Relaxed structures: amorphous SiO2/HfO2 with an oxide layer of 50% Ba and 50% U

Each slab has the added oxide between SiO2 below and HfO2 above. Learned potentials melted, quenched and relaxed it. DFT then relaxed only its middle, for up to 12 steps.

A slab (Ba4Hf24O112Si24U4), relaxed in r2SCAN:
168
Lattice="10.5 0 0 0 10.5 0 0 0 30" pbc="T T F"
O 1.223 1.496 5.227
O 0.797 4.043 5.22
O 8.543 4.627 5.196
O 10.306 6.548 5.218
O 3.434 2.932 5.511
O 5.775 4.204 5.457
O 0.224 9.252 5.556
Si 10.056 5 5.7
Si 1.808 2.898 5.836
Si 1.114 0.074 6.008
Si 7.151 4.893 6.02
O 2.092 7.518 6.048
O 6.842 6.506 6.052
Si 0.482 7.724 6.1
O 2.669 10.062 6.061
Si 4.738 3.371 6.414
O 4.549 8.046 6.358
Si 3.081 8.616 6.696
Si 5.918 7.465 6.989
O 5.706 2.26 7.184
O 10.038 4.964 7.331
O 0.391 0.531 7.376
O 1.788 3.089 7.473
O 7.397 4.171 7.467
O 6.677 8.809 7.471
O 8.363 1.619 7.561
O 4.088 4.281 7.61
O 0.072 7.45 7.676
Si 7.131 2.637 7.951
Si 9.507 0.617 8.184
Si 2.647 4.184 8.346
O 1.87 5.605 8.335
O 5.611 6.534 8.281
O 2.691 8.867 8.261
O 8.942 9.605 8.289
Si 0.286 5.98 8.356
Si 7.537 9.067 8.816
O 7.277 2.721 9.582
O 7.664 7.62 9.551
Si 6.383 6.624 9.729
O 9.822 0.922 9.754
O 10.177 5.675 9.785
Si 2.523 9.127 9.801
O 2.9 3.804 9.873
O 6.602 9.947 9.884
O 6.932 5.196 10.101
O 1.706 10.461 10.081
O 1.77 7.833 10.446
O 4.017 9.285 10.417
Si 7.425 3.842 10.765
Si 0.314 0.266 10.9
Si 5.343 10.099 10.929
O 4.996 1.19 11.042
O 5.471 7.111 10.995
Si 10.223 5.173 11.315
Si 2.687 4.353 11.371
O 8.881 4.224 11.471
O 10.392 9.25 11.515
O 1.072 4.292 11.693
O 3.205 5.821 11.782
Si 0.837 7.946 11.803
O 6.3 3.393 11.858
O 0.546 1.26 12.07
Si 5.025 2.411 12.1
O 10.404 6.608 12.101
O 3.594 3.252 12.189
O 5.406 9.463 12.438
U 4.257 7.474 12.68
O 1.968 8.089 12.983
O 5.143 1.919 13.62
O 5.077 6.043 13.73
Ba 1.421 2.241 13.948
O 9.067 1.976 14.246
O 4.263 8.338 14.506
O 7.011 4.25 14.824
O 3.051 0.246 14.948
O 10.378 4.197 14.933
O 6.638 10.236 14.907
U 4.872 0.091 14.991
O 3.328 4.149 15.118
U 5.174 4.077 15.055
U 8.997 3.162 15.668
Ba 1.593 8.083 15.687
O 4.858 2.055 16.049
O 0.154 1.781 16.578
O 9.55 7.136 16.573
Ba 7.39 8.28 16.563
O 7.62 2.162 16.684
O 5.388 4.444 17.066
O 1.309 5.934 17.064
O 5.341 10.371 17.334
Si 10.27 6.02 17.438
Si 10.474 0.475 17.507
O 9.405 4.548 17.501
O 1.297 10.021 17.451
O 9.069 10.145 17.508
Hf 5.928 1.909 17.737
Ba 2.261 3.714 17.67
O 4.396 2.782 18.857
O 3.467 8.49 19.048
O 10.487 0.962 19.113
O 7.011 3.331 19.112
O 10.098 6.164 19.1
O 7.008 8.683 19.137
O 6.865 0.752 19.246
O 3.621 5.61 19.196
O 6.959 5.923 19.188
O 3.468 0.509 19.378
Hf 5.292 4.616 19.466
Hf 8.577 4.72 19.474
O 10.471 8.83 19.469
Hf 1.865 9.717 19.506
Hf 5.136 9.746 19.467
Hf 8.7 9.806 19.608
O 1.841 2.971 20.337
O 9.005 3.119 20.635
Hf 3.625 1.99 20.729
Hf 3.413 6.989 20.667
Hf 0.21 1.987 20.835
Hf 7.044 2.03 20.809
Hf 0.062 7.25 20.823
Hf 6.937 7.264 20.781
O 5.181 8.309 20.904
O 1.838 8.324 20.978
O 8.665 8.329 21.049
O 5.311 3.183 21.086
O 1.657 0.514 21.225
O 5.29 0.572 21.183
O 8.722 0.612 21.189
O 5.287 5.814 21.204
O 8.691 5.778 21.213
O 1.666 5.891 21.243
O 3.488 1.714 22.871
O 6.994 1.715 22.871
O 10.482 1.718 22.876
O 3.498 6.969 22.876
O 6.992 6.968 22.88
O 10.492 6.97 22.885
O 3.492 4.441 23.061
O 6.992 4.44 23.07
O 10.489 4.444 23.074
O 3.488 9.689 23.07
O 6.992 9.687 23.072
O 10.487 9.69 23.077
Hf 1.738 0.307 23.359
Hf 5.241 0.303 23.353
Hf 8.738 0.307 23.36
Hf 1.743 5.56 23.36
Hf 5.242 5.559 23.358
Hf 8.74 5.559 23.366
Hf 3.49 2.972 24.452
Hf 6.989 2.967 24.457
Hf 10.488 2.971 24.46
Hf 3.491 8.22 24.463
Hf 6.99 8.22 24.466
Hf 10.489 8.223 24.47
O 1.738 1.679 24.827
O 5.241 1.675 24.822
O 8.736 1.677 24.833
O 1.748 6.928 24.835
O 5.241 6.925 24.836
O 8.739 6.927 24.842
O 1.743 4.12 24.882
O 5.237 4.117 24.883
O 8.738 4.119 24.89
O 1.739 9.371 24.89
O 5.239 9.369 24.886
O 8.738 9.371 24.894

A slab (Ba4Hf24O112Si24U4), relaxed in r2SCAN:
168
Lattice="10.5 0 0 0 10.5 0 0 0 30" pbc="T T F"
O 5.078 5.465 5.24
O 4.267 8.167 5.186
O 4.216 2.88 5.315
O 3.462 0.288 5.429
O 9.48 2.924 5.626
O 1.594 2.156 5.708
O 6.843 3.628 5.679
O 1.657 8.867 5.825
Si 5.261 3.991 5.94
Si 5.203 6.975 5.865
Si 3.259 9.254 5.936
Si 3.172 1.799 5.986
O 6.788 7.422 5.968
O 10.28 0.239 6.062
O 8.656 5.58 6.149
O 9.494 8.159 6.197
Si 0.085 1.847 6.258
Si 8.335 3.964 6.253
Si 0.212 9.227 6.549
Si 8.275 7.118 6.63
O 4.516 6.729 7.305
O 3.715 9.208 7.507
O 3.427 1.845 7.596
O 4.916 3.97 7.552
O 8.313 3.641 7.834
O 0.013 2.103 7.859
O 8.092 7.309 8.25
O 0.502 9.185 8.167
Si 3.869 7.798 8.305
Si 4.4 2.756 8.525
Si 9.313 2.744 8.727
O 2.362 7.375 8.733
O 5.733 1.923 8.92
Si 1.116 8.202 9.27
O 8.235 1.783 9.531
O 10.371 7.247 9.61
Si 8.764 7.191 9.702
O 4.733 7.826 9.663
O 3.634 3.188 9.867
O 10.109 3.429 9.965
Si 6.796 2.281 10.098
O 8.412 5.762 10.331
O 6.68 3.873 10.416
O 8.13 8.351 10.628
O 1.756 8.98 10.583
O 3.688 5.625 10.803
Si 4.589 6.951 11.053
Si 3.259 4.116 11.176
Si 7.195 5.186 11.201
Si 0.448 3.032 11.312
O 1.657 4.113 11.379
O 6.065 6.314 11.435
O 0.991 1.554 11.524
O 6.342 1.599 11.509
O 0.985 6.809 11.925
O 10.194 9.173 11.927
Si 1.092 8.393 11.958
O 8.229 0.026 12.149
Si 8.597 8.936 12.069
Ba 3.553 0.275 12.167
O 4.115 7.903 12.224
O 3.962 3.467 12.492
O 9.927 3.324 12.629
O 7.746 4.843 12.683
Si 6.897 0.698 12.759
O 5.769 10.194 13.191
O 8.204 8.169 13.379
Si 9.074 4.418 13.49
O 1.638 8.684 13.472
Ba 0.054 0.649 13.674
Hf 1.214 6.498 13.852
O 7.524 1.533 14.04
O 2.666 5.244 14.02
O 10.003 5.606 14.017
Ba 5.851 7.784 14.081
O 2.238 2.118 14.185
U 3.44 3.474 14.659
O 4.859 1.947 14.805
O 8.478 3.794 14.876
O 3.488 10.052 15.243
Si 8.031 2.329 15.327
O 4.847 4.656 15.51
O 1.259 6.996 15.843
O 9.367 1.603 15.945
O 1.11 3.851 16.154
O 4.175 7.569 16.266
O 6.312 10.054 16.282
U 4.858 0.727 16.493
U 2.497 8.76 16.506
O 0.927 9.846 16.458
O 6.95 2.411 16.575
O 3.635 2.247 17.122
Hf 0.042 2.633 17.274
O 2.953 5.456 17.255
Hf 0.799 5.56 17.274
O 6.624 6.023 17.269
U 4.759 5.815 17.39
Ba 9.018 9.288 17.533
O 9.579 4.266 17.749
O 9.726 6.784 17.668
O 3.826 9.9 17.688
Si 7.162 2.364 18.201
O 1.971 7.792 18.433
O 8.521 1.557 18.532
O 1.222 1.65 18.526
O 5.943 1.401 18.74
Hf 8.351 5.833 18.709
O 7.167 3.861 18.841
O 1.472 4.237 18.855
O 4.566 4.307 19.002
O 7.588 7.729 19.06
Hf 3.107 2.809 19.168
O 4.633 7.013 19.366
O 3.278 0.856 19.757
O 10.029 10.264 19.917
Hf 2.831 7.789 20.206
O 9.462 5.455 20.273
Hf 1.239 0.748 20.382
Hf 6.187 7.897 20.42
Hf 8.655 1.002 20.523
Hf 5.934 4.036 20.528
Hf 5.136 0.668 20.602
Hf 0.477 4.309 20.611
O 4.58 9.198 20.596
O 9.982 2.426 20.715
O 4.531 2.638 20.821
O 6.756 5.928 20.882
O 7.119 9.879 20.895
O 7.118 2.396 21.031
O 1.949 2.691 20.977
O 2.01 6.064 20.967
O 1.952 9.442 21.011
O 0.643 0.792 22.635
O 5.893 0.789 22.636
O 0.643 4.29 22.637
O 5.89 4.291 22.637
O 0.643 7.791 22.634
O 5.893 7.787 22.635
O 3.171 0.791 22.836
O 8.423 0.788 22.835
O 3.171 4.293 22.835
O 8.421 4.285 22.836
O 3.172 7.791 22.834
O 8.421 7.788 22.833
Hf 2.06 2.542 23.12
Hf 7.31 2.536 23.121
Hf 2.059 6.043 23.12
Hf 7.31 6.037 23.12
Hf 2.06 9.54 23.12
Hf 7.311 9.539 23.12
Hf 4.646 0.789 24.223
Hf 9.899 0.786 24.223
Hf 4.645 4.291 24.224
Hf 9.897 4.285 24.223
Hf 4.648 7.789 24.222
Hf 9.896 7.787 24.221
O 0.694 2.538 24.593
O 3.5 2.543 24.648
O 5.941 2.538 24.592
O 8.753 2.536 24.648
O 0.694 6.041 24.594
O 3.503 6.043 24.647
O 5.945 6.042 24.595
O 8.754 6.037 24.645
O 0.694 9.538 24.593
O 3.502 9.539 24.647
O 5.943 9.542 24.592
O 8.753 9.537 24.647

A slab (Ba4Hf24O112Si24U4), relaxed in r2SCAN:
168
Lattice="10.5 0 0 0 10.5 0 0 0 30" pbc="T T F"
O 6.141 0.869 5.114
O 4.824 8.987 5.235
O 6.362 3.542 5.341
O 5.346 5.989 5.292
O 8.602 1.873 5.401
O 3.577 0.885 5.734
Si 7.016 2.098 5.741
Si 4.957 0.007 5.842
O 0.947 1.643 5.875
O 10.083 3.88 5.864
O 9.335 6.486 5.925
Si 5.143 7.518 5.902
O 1.465 5.712 5.968
Si 9.977 2.309 6.21
Si 5.979 4.816 6.27
Si 10.425 5.354 6.42
O 6.708 7.78 6.382
O 1.809 9.721 6.527
Si 2.174 0.802 6.555
Si 7.979 6.825 6.8
O 3.753 7.246 6.765
O 7.331 5.355 6.99
Si 2.366 6.455 7.119
O 6.782 2.084 7.354
O 5.356 10.391 7.44
O 5.014 4.557 7.551
O 1.222 7.476 7.664
O 9.706 1.882 7.756
Si 1.21 9.049 7.874
O 10.347 5.186 8.036
O 8.545 7.534 8.12
O 10.334 9.829 8.149
Si 6.513 0.741 8.211
O 2.41 1.189 8.151
O 2.702 5.34 8.246
O 7.905 10.429 8.229
Si 9.359 0.531 8.591
Si 4.13 4.897 8.867
O 2.171 9.358 9.206
Si 2.314 0.443 9.574
O 4.122 3.46 9.647
Si 10.413 5.482 9.657
Si 8.392 7.443 9.707
O 6.3 1.037 9.789
O 4.573 6.009 9.953
O 9.234 1.038 10.114
O 8.89 5.972 10.092
O 0.977 6.535 10.154
O 6.862 7.758 10.166
O 3.652 0.889 10.306
O 0.121 4.117 10.54
O 9.284 8.59 10.459
O 1.167 0.783 10.653
Si 3.987 2.387 10.832
Si 6.178 0.731 11.396
Si 10.232 1.038 11.374
Si 4.975 5.809 11.544
O 5.568 9.722 11.473
Si 6.367 8.327 11.598
Ba 2.145 7.803 11.695
O 5.247 2.03 11.793
O 2.812 2.896 11.791
O 6.163 4.858 11.81
O 5.213 7.33 12.146
Si 9.321 8.788 12.081
Si 10.445 3.989 12.154
O 10.166 2.357 12.282
O 3.549 5.419 12.305
O 9.872 10.299 12.343
O 7.724 8.467 12.539
O 7.262 0.775 12.557
Si 2.812 4.075 12.893
O 9.258 4.736 12.873
O 10.307 7.825 12.855
O 1.261 4.465 13.031
Ba 7.281 3.291 13.177
O 3.546 3.549 14.222
O 1.133 1.789 14.548
Ba 8.921 6.604 14.516
O 5.9 1.71 14.875
U 6.851 0.081 15.054
O 5.267 9.284 15.231
O 7.953 9.174 15.387
O 8.485 1.508 15.578
O 0.358 9.73 15.632
O 3.646 0.907 15.774
O 7.479 4.684 15.811
U 0.37 1.257 16.059
U 3.988 2.704 16.117
O 2.87 8.021 16.252
O 9.931 3.433 16.59
O 4.154 4.451 16.601
O 10.293 6.813 16.794
Hf 1.103 8.432 16.896
Hf 4.068 9.496 16.883
U 8.092 3.237 16.98
O 2.109 2.316 17.148
O 5.785 0.248 17.338
O 6.224 2.921 17.346
O 9.982 0.82 17.732
O 2.223 10.194 17.667
Ba 5.805 6.151 17.896
O 4.557 8.342 18.518
Hf 9.583 6.544 18.647
O 8.204 4.756 18.665
O 7.948 7.638 18.846
O 0.512 8.089 18.833
O 4.202 2.613 18.868
Hf 2.445 1.407 19.023
Hf 5.846 1.223 19.075
O 7.902 2.1 19.145
O 0.801 2.699 19.256
O 4.042 0.273 19.72
Hf 9.818 1.321 19.716
O 10.368 5.385 20.022
O 1.126 0.302 20.113
O 6.421 10.109 20.121
O 5.969 4.87 20.206
O 2.795 5.017 20.291
Hf 4.455 8.915 20.416
Hf 7.63 3.756 20.472
Hf 7.774 8.698 20.541
O 9.268 10.111 20.485
Hf 4.288 3.804 20.59
Hf 0.696 8.929 20.622
Hf 1.092 4.064 20.66
O 6.077 2.458 20.988
O 2.589 8.192 20.976
O 2.655 2.492 21.071
O 9.495 2.762 21.109
O 6.015 7.74 21.082
O 9.57 7.689 21.097
O 0.813 3.745 22.715
O 4.306 3.747 22.713
O 7.814 3.744 22.712
O 0.812 8.994 22.71
O 4.306 8.997 22.709
O 7.814 8.995 22.707
O 0.816 1.218 22.904
O 4.314 1.222 22.904
O 7.816 1.22 22.905
O 0.817 6.467 22.905
O 4.314 6.471 22.904
O 7.816 6.468 22.899
Hf 2.564 2.339 23.197
Hf 6.066 2.337 23.196
Hf 9.566 2.336 23.197
Hf 2.564 7.588 23.196
Hf 6.067 7.586 23.191
Hf 9.567 7.585 23.192
Hf 0.816 5.001 24.299
Hf 4.314 5.004 24.296
Hf 7.817 5.003 24.292
Hf 0.815 10.25 24.294
Hf 7.816 10.249 24.292
Hf 4.314 10.253 24.294
O 2.566 0.903 24.723
O 6.065 0.901 24.722
O 9.566 0.899 24.724
O 2.564 3.711 24.669
O 6.064 3.712 24.664
O 9.566 3.709 24.667
O 2.567 6.154 24.726
O 6.068 6.152 24.719
O 9.564 6.152 24.721
O 2.562 8.961 24.665
O 6.065 8.96 24.659
O 9.564 8.958 24.662

A slab (Ba4Hf24O112Si24U4), relaxed in r2SCAN:
168
Lattice="10.5 0 0 0 10.5 0 0 0 30" pbc="T T F"
O 1.266 4.502 5.178
O 0.423 7.21 5.286
O 9.204 5.132 5.355
O 2.024 1.841 5.503
O 6.231 4.824 5.543
O 7.524 7.031 5.611
O 1.295 9.807 5.571
Si 0.225 5.643 5.742
O 9.134 9.117 5.726
O 6.347 9.361 5.692
O 3.734 3.728 5.887
Si 7.704 5.474 5.949
Si 2.143 3.384 6.007
Si 0.193 8.676 6.011
O 3.873 10.435 6.095
Si 2.305 0.413 6.237
Si 7.675 8.526 6.173
Si 4.957 4.532 6.571
Si 5.14 9.681 6.768
O 4.251 5.845 7.209
O 0.579 5.734 7.336
O 1.551 3.405 7.549
O 7.866 5.01 7.498
O 4.654 8.32 7.507
O 0.396 8.59 7.603
O 2.048 0.667 7.82
O 5.615 3.677 7.788
O 7.579 8.41 7.798
O 5.914 10.472 7.969
O 7.849 2.363 8.237
Si 7.139 3.821 8.317
Si 4.088 7.032 8.297
Si 1.022 4.642 8.46
O 2.556 7.418 8.647
Si 7.001 9.549 8.793
Si 1.189 8.236 8.951
O 8.245 0.024 9.119
Si 2.053 0.594 9.415
O 10.082 4.361 9.353
Si 7.669 1.432 9.61
O 2.082 4.931 9.639
O 4.89 6.972 9.697
O 1.701 9.546 9.788
O 3.502 1.155 9.902
O 7.368 4.292 9.874
O 0.225 7.407 9.863
O 6.106 1.276 10.055
O 0.946 1.538 10.132
O 6.737 8.761 10.156
Si 8.886 4.717 10.413
Si 4.772 0.676 10.779
Si 5.401 8.126 10.797
O 4.507 9.543 10.845
O 8.753 6.264 10.858
O 8.403 1.762 10.997
Si 2.018 4.921 11.313
Si 10.172 6.944 11.295
Si 1.262 1.862 11.71
O 1.82 3.382 11.794
O 0.692 5.769 11.776
O 8.953 4.027 11.895
O 3.288 5.569 11.976
O 5.426 7.474 12.216
O 4.947 1.291 12.258
Si 8.931 2.478 12.333
O 10.113 8.115 12.348
O 2.132 0.756 12.416
Ba 5.608 4.998 12.467
O 10.397 1.914 12.648
Ba 2.697 8.673 12.805
O 8.057 2.346 13.697
Si 4.749 1.371 13.869
O 4.276 2.813 14.318
O 7.747 7.939 14.253
O 3.827 0.123 14.407
O 6.18 0.833 14.538
U 9.488 8.306 14.482
O 0.727 8.909 14.642
Si 7.69 1.285 14.899
Ba 1.736 1.685 14.943
O 9.773 6.254 14.908
O 8.78 0.083 14.99
O 4.255 8.028 14.963
U 4.846 9.449 16.09
O 0.117 3.374 16.243
O 7.763 1.845 16.443
Hf 9.572 4.993 16.429
Ba 3.629 5.481 16.532
O 7.64 4.634 16.629
O 6.67 9.652 16.707
O 9.57 8.638 16.903
O 0.297 0.839 17.006
O 4.165 0.574 17.188
O 0.607 6.107 17.303
O 1.85 8.507 17.311
U 9.05 0.046 17.399
O 2.496 3.307 17.515
O 4.475 7.893 17.503
O 5.282 3.675 17.674
Hf 7.192 3.246 17.966
Hf 0.641 2.729 18.204
O 9.487 4.141 18.445
U 0.645 7.715 18.436
Hf 4.029 2.241 18.464
O 9.29 1.474 18.892
O 7.945 9.76 18.936
O 5.954 1.582 19.027
O 2.622 6.178 18.955
O 2.168 1.428 19.09
O 9.18 6.826 19.122
O 5.873 6.378 19.226
O 0.052 9.521 19.319
Hf 4.081 7.597 19.398
Hf 7.384 7.783 19.755
O 7.39 3.985 19.896
O 2.56 8.776 19.948
O 5.567 8.896 19.898
O 0.81 3.804 20.054
O 4.052 3.798 20.185
Hf 9.421 5.087 20.288
Hf 2.237 0.106 20.542
Hf 6.017 0.23 20.508
Hf 9.202 0.004 20.631
Hf 5.763 4.927 20.59
Hf 2.341 4.996 20.552
O 0.587 6.211 20.949
O 4.111 0.857 20.967
O 7.669 1.212 21.128
O 7.637 6.234 21.095
O 4.098 6.302 21.111
O 0.496 0.901 21.155
O 7.856 9.014 21.182
O 2.365 5.111 22.71
O 5.869 5.103 22.713
O 9.365 5.106 22.71
O 2.36 10.357 22.71
O 5.866 10.354 22.715
O 9.356 10.356 22.713
O 2.365 2.381 22.911
O 5.866 2.378 22.918
O 9.363 2.382 22.914
O 2.363 7.633 22.895
O 5.862 7.627 22.903
O 9.36 7.631 22.9
Hf 0.612 1.267 23.199
Hf 4.113 1.267 23.206
Hf 7.614 1.264 23.206
Hf 0.612 6.516 23.188
Hf 4.111 6.514 23.193
Hf 7.612 6.512 23.193
Hf 5.867 3.849 24.3
Hf 2.365 3.853 24.296
Hf 9.367 3.852 24.298
Hf 2.361 9.097 24.289
Hf 5.863 9.095 24.294
Hf 9.361 9.095 24.292
O 0.616 2.701 24.727
O 4.114 2.701 24.732
O 7.616 2.699 24.734
O 0.614 5.142 24.661
O 4.112 5.14 24.665
O 7.617 5.139 24.668
O 0.613 7.946 24.715
O 4.11 7.945 24.719
O 7.612 7.943 24.72
O 0.608 10.386 24.664
O 4.108 10.385 24.668
O 7.611 10.383 24.673

A slab (Ba4Hf24O112Si24U4), relaxed in r2SCAN:
168
Lattice="10.5 0 0 0 10.5 0 0 0 30" pbc="T T F"
O 4.432 2.27 5.117
O 1.666 3.479 5.234
O 6.175 0.134 5.402
O 7.003 2.709 5.535
O 9.395 3.806 5.461
Si 5.783 1.675 5.844
Si 3.135 2.977 5.85
O 8.606 9.774 5.786
O 7.207 5.324 6.077
O 6.801 7.912 6.059
O 0.163 8.031 6.109
Si 0.353 3.848 6.185
Si 7.929 3.869 6.188
Si 7.053 9.508 6.229
O 0.58 0.2 6.342
O 3.737 4.37 6.415
Si 10.016 9.482 6.525
O 2.503 6.864 6.562
O 0.433 5.36 6.802
O 2.725 1.775 6.855
Si 6.63 6.561 6.964
Si 0.928 6.899 7.015
Si 3.577 5.791 7.161
Si 1.262 1.297 7.345
O 0.365 2.667 7.332
O 5.041 6.431 7.253
O 5.627 1.62 7.478
O 8.175 3.65 7.774
O 6.676 9.743 7.801
O 9.646 9.429 8.093
O 7.392 6.573 8.408
Si 6.426 0.661 8.536
O 2.892 5.455 8.592
O 0.65 7.372 8.57
O 1.536 0.612 8.774
O 7.923 1.244 8.799
Si 8.389 2.757 9.078
Si 10.134 8.453 9.248
O 9.893 2.541 9.639
O 5.653 0.604 9.947
Si 7.991 6.469 9.917
O 9.176 5.31 10.051
O 8.929 7.821 10.088
Si 2.758 5.587 10.228
Si 1.445 0.008 10.266
O 7.48 3.342 10.297
O 0.162 9.526 10.326
O 1.181 5.611 10.544
O 2.685 9.615 10.727
O 3.267 7.026 10.797
O 3.452 4.364 11.079
O 6.974 6.451 11.089
Si 10.241 2.241 11.181
Si 10.32 5.168 11.189
O 0.973 1.208 11.289
Si 5.526 0.734 11.565
Si 7.577 2.881 11.847
O 0.126 3.675 11.795
Si 2.628 8.278 11.766
O 3.927 1.199 11.857
O 8.84 1.806 11.94
O 6.133 2.215 12.126
O 1.155 8.046 12.289
O 6.144 10.093 12.428
O 9.774 5.887 12.566
Ba 5.197 6.354 12.694
Ba 9.379 8.858 12.679
U 3.521 2.907 12.839
O 7.806 4.114 12.87
O 3.713 8.422 12.924
O 1.793 2.314 13.73
Si 8.914 5.029 13.661
O 3.583 4.436 13.865
O 4.506 1.958 14.463
O 9.787 4.056 14.63
O 8.22 6.147 14.605
Ba 4.857 9.717 14.645
O 9.892 0.972 14.88
O 5.93 7.455 14.883
O 8.234 8.766 15.135
Hf 0.484 2.572 15.258
Si 7.413 7.385 15.412
O 6.337 3.925 15.455
O 7.115 1.009 15.769
O 2.215 3.31 16.186
U 5.422 2.563 16.274
U 8.71 0.088 16.425
O 0.914 5.588 16.771
O 10.216 9.738 16.894
Ba 8.624 4.624 17.014
O 7.504 6.942 16.991
O 10.396 2.388 17.246
U 2.613 4.958 17.226
O 4.33 1.342 17.298
O 3.748 6.58 17.699
O 7.336 9.599 17.722
O 4.25 3.882 17.773
O 6.756 2.817 17.885
Hf 7.465 7.944 18.757
O 2.01 0.983 19.114
O 9.329 8.754 19.127
O 9 0.918 19.176
O 2.135 3.483 19.215
O 1.8 6.089 19.242
O 1.956 8.641 19.226
Hf 3.764 2.11 19.273
Hf 0.258 2.224 19.29
O 8.921 3.441 19.297
O 8.993 6.253 19.301
O 5.462 8.247 19.277
O 5.543 0.986 19.534
Hf 3.596 7.475 19.548
Hf 7.365 2.057 19.613
Hf 0.267 7.514 19.682
O 4.63 3.837 20.502
Hf 8.977 4.833 20.717
Hf 5.623 9.861 20.728
Hf 9.085 10.021 20.733
Hf 2.009 10.159 20.699
O 0.249 3.672 20.846
Hf 1.948 4.822 20.759
O 7.386 8.827 20.751
O 3.755 9.058 20.948
O 0.246 0.942 21.102
O 7.152 3.48 21.119
O 6.878 5.863 21.083
O 3.536 1.151 21.164
Si 5.887 4.529 21.237
O 0.232 6.133 21.242
O 3.56 6.23 21.172
O 0.3 8.873 21.155
O 7.35 0.781 21.262
O 5.465 4.975 22.849
O 5.468 10.226 22.85
O 1.966 4.972 22.851
O 8.974 4.973 22.851
O 1.967 10.222 22.85
O 8.975 10.222 22.851
O 1.966 2.25 23.046
O 5.463 2.253 23.043
O 8.964 2.251 23.048
O 1.963 7.5 23.05
O 5.463 7.502 23.047
O 8.96 7.5 23.049
Hf 0.215 1.137 23.334
Hf 3.714 1.139 23.334
Hf 7.213 1.141 23.335
Hf 0.212 6.387 23.337
Hf 3.712 6.39 23.335
Hf 7.211 6.389 23.337
Hf 1.966 3.724 24.435
Hf 5.464 3.725 24.434
Hf 8.967 3.724 24.435
Hf 1.964 8.975 24.436
Hf 5.463 8.975 24.435
Hf 8.964 8.974 24.436
O 0.216 5.019 24.81
O 3.714 5.02 24.808
O 7.215 5.018 24.806
O 0.216 10.268 24.808
O 3.713 10.27 24.806
O 7.215 10.269 24.805
O 0.215 2.578 24.858
O 3.716 2.578 24.86
O 7.212 2.579 24.859
O 0.211 7.827 24.86
O 3.714 7.83 24.861
O 7.209 7.828 24.863
